Relaxed point defects in Sc3Ag4Al4 (Immm)

Each is one defect in a periodic cell, named by the atoms that it adds and removes. Nearby atoms may have rearranged, and its site needn't be the most stable one. Unless it was free, the lattice is the bulk crystal's, which may come from another functional.

One Al vacancy (Ag24Al23Sc18), relaxed in LDA:
65
Lattice="-9.3734 0 0 -3.1245 8.906 0 1.5622 -2.2265 -13.7083" pbc="T T T"
Sc -4.688 2.221 -13.705
Sc -1.561 2.231 -13.704
Sc -10.935 6.679 -13.677
Sc -7.812 6.682 -13.684
Sc -4.687 6.68 -13.694
Al -6.245 -0.001 -12.405
Al -3.122 0 -12.414
Al -0.005 0.002 -12.415
Al -9.371 4.453 -12.406
Al -6.247 4.45 -12.414
Al -3.127 4.451 -12.413
Ag -9.36 2.223 -11.172
Ag -6.26 2.228 -11.17
Ag -3.124 2.225 -11.167
Ag -9.372 6.678 -11.09
Ag -6.258 6.679 -11.147
Ag -3.116 6.679 -11.148
Sc -7.802 -0.036 -9.861
Sc -4.699 -0.037 -9.858
Sc -1.559 0.012 -9.861
Sc -4.69 4.439 -9.861
Sc -7.819 4.487 -9.86
Sc -1.55 4.488 -9.861
Al -6.264 2.201 -8.64
Al -3.124 2.225 -8.635
Al -9.357 2.252 -8.643
Al -6.187 6.677 -8.604
Al -3.184 6.68 -8.606
Ag -6.249 -0.035 -7.34
Ag -3.147 -0.009 -7.286
Ag 0.021 0.006 -7.297
Ag -6.269 4.448 -7.295
Ag -9.377 4.491 -7.345
Ag -3.1 4.461 -7.288
Ag -10.911 6.684 -6.475
Ag -7.841 6.678 -6.477
Ag -7.812 2.227 -6.41
Ag -4.682 2.237 -6.433
Ag -1.564 2.216 -6.433
Ag -4.684 6.68 -6.392
Al -7.778 -0.017 -5.092
Al -4.733 -0.007 -5.1
Al -1.552 0.004 -5.084
Al -4.696 4.45 -5.087
Al -7.851 4.473 -5.096
Al -1.516 4.463 -5.103
Sc -3.126 2.226 -3.869
Sc -6.259 6.683 -3.86
Sc -3.116 6.677 -3.852
Sc -9.369 2.221 -3.837
Sc -6.255 2.235 -3.839
Sc -9.375 6.679 -3.83
Ag -7.824 0 -2.538
Ag -4.676 0.001 -2.544
Ag -1.565 -0.001 -2.539
Ag -7.796 4.452 -2.544
Ag -4.684 4.454 -2.544
Ag -1.585 4.454 -2.55
Al -7.814 2.222 -1.283
Al -4.683 2.224 -1.296
Al -1.568 2.225 -1.296
Al -10.938 6.683 -1.283
Al -7.81 6.683 -1.292
Al -4.689 6.682 -1.295
Sc -9.374 4.452 -0.004
